Relaxed surfaces of SiMgN2 (Pmc21)

Miller indices refer to the conventional cell with roughly a = 3.0 Å, b = 5.6 Å, c = 5.0 Å. A slab's termination, or an adsorbate's site, needn't be the most stable one. Unless it was free, the lattice is the bulk crystal's, which may come from another functional.

A (010) slab (6 Mg, 12 N and 6 Si atoms), relaxed in r2SCAN:
24
Lattice="3.0049 0 0 0 4.9916 0 0 0 29.3072" pbc="T T F"
N 1.502 2.919 7.284
Mg 1.502 4.95 7.327
Si 0 2.496 8.108
N 0 0.758 8.339
N 0 3.255 9.698
Si 0 4.971 9.899
N 1.502 0.435 10.757
Mg 1.502 2.55 10.861
Mg 1.502 0.053 12.805
N 1.502 2.929 12.917
Si 0 2.489 13.79
N 0 0.762 13.968
N 0 3.258 15.339
Si 0 4.985 15.517
N 1.502 0.433 16.39
Mg 1.502 2.549 16.502
Mg 1.502 0.054 18.447
N 1.502 2.931 18.55
Si 0 2.475 19.408
N 0 0.759 19.609
N 0 3.254 20.969
Si 0 0.001 21.199
N 1.502 0.423 22.023
Mg 1.502 2.454 21.98

A (110) slab (8 Mg, 16 N and 8 Si atoms), relaxed in r2SCAN:
32
Lattice="4.9916 0 0 0 6.388 0 0 0 23.2969" pbc="T T F"
Mg 2.483 6.34 7.203
N 0.796 3.366 7.305
N 0.507 6.226 7.363
Si 2.384 3.21 7.67
N 3.289 4.59 7.899
Mg 0.05 1.623 8.021
Si 0.056 4.773 8.029
N 2.954 1.71 8.23
N 0.408 4.698 9.833
Mg 2.533 4.896 9.889
Si 2.452 1.735 9.98
N 0.735 1.898 9.982
Mg 0.039 0.142 10.714
N 3.217 3.127 10.655
Si 4.959 3.253 10.716
N 2.911 0.274 10.842
N 0.415 3.287 12.455
Si 2.463 0.307 12.581
N 0.721 0.434 12.641
Mg 2.535 3.419 12.583
N 3.231 1.663 13.315
Si 4.948 1.826 13.317
Mg 0.037 5.053 13.408
N 2.903 5.251 13.464
N 0.458 1.851 15.067
Mg 2.545 1.938 15.276
Si 2.552 5.176 15.268
N 0.793 5.359 15.398
Si 4.879 0.351 15.627
N 3.002 3.723 15.934
N 3.292 0.195 15.992
Mg 4.979 3.609 16.094

A (120) slab (10 Mg, 20 N and 10 Si atoms), relaxed in r2SCAN:
40
Lattice="4.9916 0 0 0 8.2399 0 0 0 23.7971" pbc="T T F"
N 0.79 5.854 7.218
Mg 4.972 4.053 7.498
Si 2.384 5.568 7.52
N 2.934 3.965 7.603
Mg 2.497 0.516 8.078
N 3.281 6.836 8.148
N 0.499 0.346 8.165
Si 0.05 6.988 8.348
Si 2.47 3.475 9.264
N 0.738 3.634 9.324
Mg 0.05 1.722 9.511
N 2.936 1.824 9.63
N 0.41 6.36 10.046
Mg 2.549 6.536 10.165
N 3.223 4.608 10.344
Si 4.965 4.704 10.464
Si 2.477 1.336 11.283
N 0.755 1.456 11.407
Mg 0.055 7.788 11.534
N 2.919 7.888 11.673
N 0.423 4.208 12.125
Mg 2.551 4.308 12.263
N 3.251 2.401 12.39
Si 4.973 2.52 12.514
Si 2.469 7.392 13.333
N 0.727 7.489 13.453
Mg 0.053 5.56 13.632
N 2.906 5.736 13.752
N 0.44 2.032 14.168
Mg 2.546 2.135 14.286
N 3.234 0.223 14.473
Si 4.966 0.382 14.533
Si 2.546 5.108 15.449
N 2.995 3.511 15.632
N 0.785 5.26 15.649
Mg 0.002 3.341 15.719
N 0.438 8.131 16.194
Si 4.88 6.529 16.277
Mg 2.476 8.044 16.299
N 3.286 6.242 16.579

A (130) slab (14 Mg, 28 N and 14 Si atoms), relaxed in r2SCAN:
56
Lattice="4.9916 0 0 0 10.6322 0 0 0 25.4341" pbc="T T F"
Mg 4.945 9.599 7.225
N 0.796 0.756 7.282
N 2.922 9.443 7.284
Si 2.386 0.397 7.529
N 3.288 1.521 8.385
Si 0.055 1.631 8.62
Mg 2.509 3.428 8.705
N 0.51 3.228 8.773
Si 2.466 8.575 8.787
N 2.917 6.889 8.88
Mg 4.965 6.871 8.869
N 0.72 8.733 8.883
N 0.415 0.648 10.142
N 3.213 9.504 10.075
Si 4.953 9.58 10.237
Mg 2.556 0.811 10.291
Mg 0.062 4.312 10.367
Si 2.488 6.119 10.415
N 2.95 4.409 10.467
N 0.758 6.22 10.573
N 3.246 6.961 11.737
N 0.413 8.783 11.776
Mg 0.074 1.785 11.884
Si 4.972 7.042 11.88
Mg 2.533 8.854 11.898
N 2.936 1.845 12.022
Si 2.498 3.593 11.983
N 0.78 3.676 12.151
N 3.276 4.408 13.283
N 0.44 6.239 13.412
Si 0.003 4.491 13.451
Mg 2.57 6.299 13.55
Mg 0.037 9.863 13.536
Si 2.476 1.042 13.554
N 0.75 1.124 13.697
N 2.909 9.934 13.658
N 3.254 1.864 14.861
Si 4.984 1.965 15.019
N 0.454 3.676 14.967
Mg 2.558 3.772 15.068
Mg 0.06 7.273 15.143
Si 2.458 9.137 15.197
N 2.911 7.437 15.292
N 0.717 9.213 15.359
N 0.421 1.195 16.555
Mg 2.47 1.213 16.565
N 3.216 9.984 16.551
Si 4.962 10.142 16.647
Mg 0.013 4.656 16.729
N 3.006 4.857 16.661
Si 2.551 6.453 16.815
N 0.792 6.564 17.049
Si 4.881 7.688 17.905
N 0.426 9.274 18.15
N 3.292 7.328 18.152
Mg 2.449 9.117 18.209
